Relaxed structures: P-6m2 NbN(10-10) on I-42d CuPN2(101)

9 cells of NbN(10-10) on 4 of CuPN2(101), with [0001] along [10-1]; the film is strained by +2.9% and +0.6% in the plane and −0.9% along its normal. The learned potential PET-MAD placed the film on the substrate, for up to three pairs of terminations. DFT then relaxed up to 6 Å on each side of the interface, with the rest of the substrate held and the rest of the film rigid, and the same atoms of each slab alone.

The interface (40 Cu, 125 N, 45 Nb and 40 P atoms), relaxed in r2SCAN+rVV10:
250
Lattice="0 8.8651 0 -8.9001 0 0 0 0 46.08" pbc="T T F"
Cu -8.887 6.995 7.04
Cu -4.437 6.995 7.04
N -7.353 8.017 7.152
N -2.903 8.017 7.152
Cu -8.682 0.445 7.857
Cu -4.232 0.445 7.857
N -7.778 2.101 8.461
N -3.328 2.101 8.461
P -4.482 3.327 8.464
P -0.032 3.327 8.464
N -5.594 6.464 8.489
N -1.144 6.464 8.489
P -6.693 7.699 8.559
P -2.243 7.699 8.559
N -5.893 0.247 9.097
N -1.442 0.247 9.097
N -8.145 4.657 9.15
N -3.695 4.657 9.15
P -6.66 1.656 9.538
P -2.21 1.656 9.538
P -8.895 6.029 9.564
P -4.445 6.029 9.564
N -5.538 2.832 9.804
N -1.088 2.832 9.804
N -7.771 7.242 9.807
N -3.321 7.242 9.807
Cu -6.67 4.378 10.442
Cu -2.22 4.378 10.442
Cu -8.893 8.808 10.494
Cu -4.443 8.808 10.494
N -7.431 1.325 11.012
N -2.981 1.325 11.012
N -5.222 5.767 11.031
N -0.772 5.767 11.031
Cu -4.469 2.68 11.478
Cu -0.019 2.68 11.478
Cu -6.676 7.136 11.492
Cu -2.226 7.136 11.492
N -7.789 4.273 12.287
N -3.339 4.273 12.287
N -5.565 8.707 12.291
N -1.115 8.707 12.291
P -6.682 1.048 12.431
P -2.232 1.048 12.431
P -4.455 5.477 12.437
P -0.005 5.477 12.437
N -5.939 2.434 12.932
N -1.489 2.434 12.932
N -8.164 6.867 12.932
N -3.714 6.867 12.932
P -6.675 3.821 13.413
P -2.225 3.821 13.413
P -4.45 8.254 13.413
P 0 8.254 13.413
N -7.788 0.587 13.568
N -3.337 0.587 13.568
N -5.563 5.02 13.568
N -1.113 5.02 13.568
Cu -4.45 2.164 14.375
Cu 0 2.164 14.375
Cu -6.675 6.596 14.375
Cu -2.225 6.596 14.375
N -7.411 3.551 14.856
N -2.961 3.551 14.856
N -5.186 7.983 14.856
N -0.736 7.983 14.856
Cu -6.675 0.506 15.337
Cu -2.225 0.506 15.337
Cu -4.45 4.938 15.337
Cu 0 4.938 15.337
N -5.563 2.082 16.144
N -1.113 2.082 16.144
N -7.788 6.515 16.144
N -3.337 6.515 16.144
P -6.675 3.28 16.299
P -2.225 3.28 16.299
P -4.45 7.713 16.299
P 0 7.713 16.299
N -8.164 0.235 16.78
N -3.714 0.235 16.78
N -5.939 4.668 16.78
N -1.489 4.668 16.78
P -4.45 1.623 17.261
P 0 1.623 17.261
P -6.675 6.055 17.261
P -2.225 6.055 17.261
N -7.788 2.821 17.417
N -3.337 2.821 17.417
N -5.563 7.253 17.417
N -1.113 7.253 17.417
Cu -4.45 4.397 18.224
Cu 0 4.397 18.224
Cu -6.675 8.83 18.224
Cu -2.225 8.83 18.224
N -5.186 1.352 18.705
N -0.736 1.352 18.705
N -7.411 5.785 18.705
N -2.961 5.785 18.705
Cu -6.675 2.74 19.186
Cu -2.225 2.74 19.186
Cu -4.45 7.172 19.186
Cu 0 7.172 19.186
N -5.563 4.316 19.993
N -1.113 4.316 19.993
N -7.788 8.749 19.993
N -3.337 8.749 19.993
P -4.45 1.082 20.148
P 0 1.082 20.148
P -6.675 5.514 20.148
P -2.225 5.514 20.148
N -8.164 2.469 20.629
N -3.714 2.469 20.629
N -5.939 6.902 20.629
N -1.489 6.902 20.629
P -4.46 3.853 21.136
P -0.007 3.863 21.127
P -6.68 8.289 21.111
P -2.228 8.287 21.125
N -5.56 0.627 21.276
N -1.113 0.633 21.283
N -3.328 5.044 21.283
N -7.79 5.063 21.272
Cu -4.41 6.616 22.029
Cu -6.707 2.228 22.078
Cu -2.251 2.197 22.146
Cu -0.011 6.62 22.122
N -7.446 8.032 22.522
N -5.222 3.57 22.565
N -0.745 3.604 22.57
N -2.965 8.007 22.556
Cu -4.401 0.625 23.039
Cu -0.063 0.584 23.116
Cu -6.703 4.984 23.07
Cu -2.231 4.973 23.159
N -5.541 6.579 23.685
N -7.793 2.11 23.798
N -3.338 2.137 23.831
N -1.069 6.553 23.846
P -8.885 3.344 24.041
P -6.646 7.778 23.955
P -2.217 7.755 24.028
P -4.491 3.305 24.063
N -5.86 0.284 24.34
N -1.507 0.273 24.508
N -8.1 4.726 24.526
N -3.757 4.694 24.489
P -4.506 6.091 24.895
P -6.675 1.573 24.972
P -8.819 6.179 25.038
P -2.267 1.661 25.126
N -1.093 2.868 25.127
N -3.352 7.246 25.101
N -7.737 7.427 25.102
N -5.616 2.818 25.153
Cu -6.715 4.132 26.223
N -5.463 5.854 26.158
Cu -1.49 4.114 26.515
N -0.583 5.944 26.467
Cu -7.484 0.089 26.608
Cu -2.191 7.226 26.644
Nb -5.808 5.905 27.978
N -7.425 4.317 28.1
N -7.422 7.416 28.206
N -7.453 1.33 28.266
N -4.507 1.434 28.381
N -1.493 1.425 28.379
N -1.561 4.346 28.373
N -4.441 4.396 28.39
N -4.439 7.348 28.385
N -1.572 7.396 28.384
Nb -0.029 5.879 28.645
Nb -0.033 2.89 28.906
Nb -5.939 2.931 28.959
Nb -3.013 2.9 28.953
Nb -2.982 5.863 29.006
Nb -5.937 8.807 29.034
Nb -0.038 8.838 28.99
Nb -3.007 8.853 28.979
N -8.879 4.413 30.61
N -8.896 7.332 30.642
N -5.967 1.446 30.695
N -2.987 1.448 30.709
N -0.018 1.441 30.685
N -2.98 4.407 30.703
N -2.989 7.324 30.71
N -5.967 4.303 30.758
N -5.96 7.449 30.785
Nb -7.434 2.918 31.51
Nb -4.478 2.917 31.531
Nb -1.493 2.921 31.509
Nb -7.405 5.876 31.472
Nb -4.506 5.875 31.506
Nb -1.474 5.872 31.485
Nb -7.436 8.832 31.535
Nb -4.475 8.834 31.546
Nb -1.501 8.827 31.527
N -7.43 1.443 33.206
N -4.464 1.443 33.206
N -1.497 1.443 33.206
N -7.43 4.398 33.206
N -4.464 4.398 33.206
N -1.497 4.398 33.206
N -7.43 7.353 33.206
N -4.464 7.353 33.206
N -1.497 7.353 33.206
Nb -5.951 2.92 34.048
Nb -2.984 2.92 34.048
Nb -0.018 2.92 34.048
Nb -5.951 5.875 34.048
Nb -2.984 5.875 34.048
Nb -0.018 5.875 34.048
Nb -5.951 8.83 34.048
Nb -2.984 8.83 34.048
Nb -0.018 8.83 34.048
N -5.951 1.443 35.732
N -2.984 1.443 35.732
N -0.018 1.443 35.732
N -5.951 4.398 35.732
N -2.984 4.398 35.732
N -0.018 4.398 35.732
N -5.951 7.353 35.732
N -2.984 7.353 35.732
N -0.018 7.353 35.732
Nb -7.436 2.921 36.587
Nb -4.469 2.921 36.587
Nb -1.502 2.921 36.587
Nb -7.436 5.876 36.587
Nb -4.469 5.876 36.587
Nb -1.502 5.876 36.587
Nb -7.436 8.831 36.587
Nb -4.469 8.831 36.587
Nb -1.502 8.831 36.587
N -7.436 1.443 38.276
N -4.469 1.443 38.276
N -1.502 1.443 38.276
N -7.436 4.398 38.276
N -4.469 4.398 38.276
N -1.502 4.398 38.276
N -7.436 7.354 38.276
N -4.469 7.354 38.276
N -1.502 7.354 38.276
Nb -5.952 2.924 39.066
Nb -2.985 2.924 39.066
Nb -0.018 2.924 39.066
Nb -5.952 5.879 39.066
Nb -2.985 5.879 39.066
Nb -0.018 5.879 39.066
Nb -5.952 8.834 39.066
Nb -2.985 8.834 39.066
Nb -0.018 8.834 39.066

The strained slab of P-6m2 NbN(10-10) alone (45 N and 45 Nb atoms), relaxed in r2SCAN+rVV10:
90
Lattice="0 8.8651 0 -8.9001 0 0 0 0 24" pbc="T T F"
N -7.426 1.487 6.66
N -4.46 1.487 6.66
N -1.493 1.487 6.66
N -7.426 4.442 6.66
N -4.46 4.442 6.66
N -1.493 4.442 6.66
N -7.427 7.397 6.66
N -4.46 7.397 6.66
N -1.493 7.397 6.66
Nb -5.943 0.01 7.231
Nb -2.977 0.01 7.231
Nb -0.01 0.01 7.231
Nb -5.943 2.965 7.231
Nb -2.977 2.965 7.231
Nb -0.01 2.965 7.231
Nb -5.943 5.92 7.231
Nb -2.977 5.92 7.231
Nb -0.01 5.92 7.231
N -5.943 1.487 8.998
N -2.976 1.487 8.998
N -0.01 1.487 8.998
N -5.943 4.442 8.998
N -2.976 4.442 8.998
N -0.01 4.442 8.998
N -5.943 7.397 8.998
N -2.976 7.397 8.998
N -0.01 7.397 8.998
Nb -7.426 0.009 9.823
Nb -4.46 0.009 9.823
Nb -1.493 0.009 9.823
Nb -7.426 2.964 9.823
Nb -4.46 2.964 9.823
Nb -1.493 2.964 9.823
Nb -7.426 5.919 9.823
Nb -4.46 5.919 9.823
Nb -1.493 5.919 9.823
N -7.425 1.486 11.522
N -4.458 1.486 11.522
N -1.492 1.486 11.522
N -7.425 4.441 11.522
N -4.458 4.441 11.522
N -1.492 4.441 11.522
N -7.425 7.396 11.522
N -4.458 7.396 11.522
N -1.492 7.396 11.522
Nb -5.946 0.009 12.364
Nb -2.979 0.009 12.364
Nb -0.012 0.009 12.364
Nb -5.946 2.964 12.364
Nb -2.979 2.964 12.364
Nb -0.012 2.964 12.364
Nb -5.946 5.919 12.364
Nb -2.979 5.919 12.364
Nb -0.012 5.919 12.364
N -5.946 1.487 14.048
N -2.979 1.487 14.048
N -0.013 1.487 14.048
N -5.946 4.442 14.048
N -2.979 4.442 14.048
N -0.013 4.442 14.048
N -5.946 7.397 14.048
N -2.979 7.397 14.048
N -0.013 7.397 14.048
Nb -7.43 0.01 14.903
Nb -4.464 0.01 14.903
Nb -1.497 0.01 14.903
Nb -7.43 2.965 14.903
Nb -4.464 2.965 14.903
Nb -1.497 2.965 14.903
Nb -7.43 5.92 14.903
Nb -4.464 5.92 14.903
Nb -1.497 5.92 14.903
N -7.431 1.487 16.592
N -4.464 1.487 16.592
N -1.497 1.487 16.592
N -7.431 4.442 16.592
N -4.464 4.442 16.592
N -1.497 4.442 16.592
N -7.431 7.397 16.592
N -4.464 7.397 16.592
N -1.497 7.397 16.592
Nb -5.947 0.013 17.382
Nb -2.98 0.013 17.382
Nb -0.013 0.013 17.382
Nb -5.947 2.968 17.382
Nb -2.98 2.968 17.382
Nb -0.013 2.968 17.382
Nb -5.947 5.923 17.382
Nb -2.98 5.923 17.382
Nb -0.013 5.923 17.382
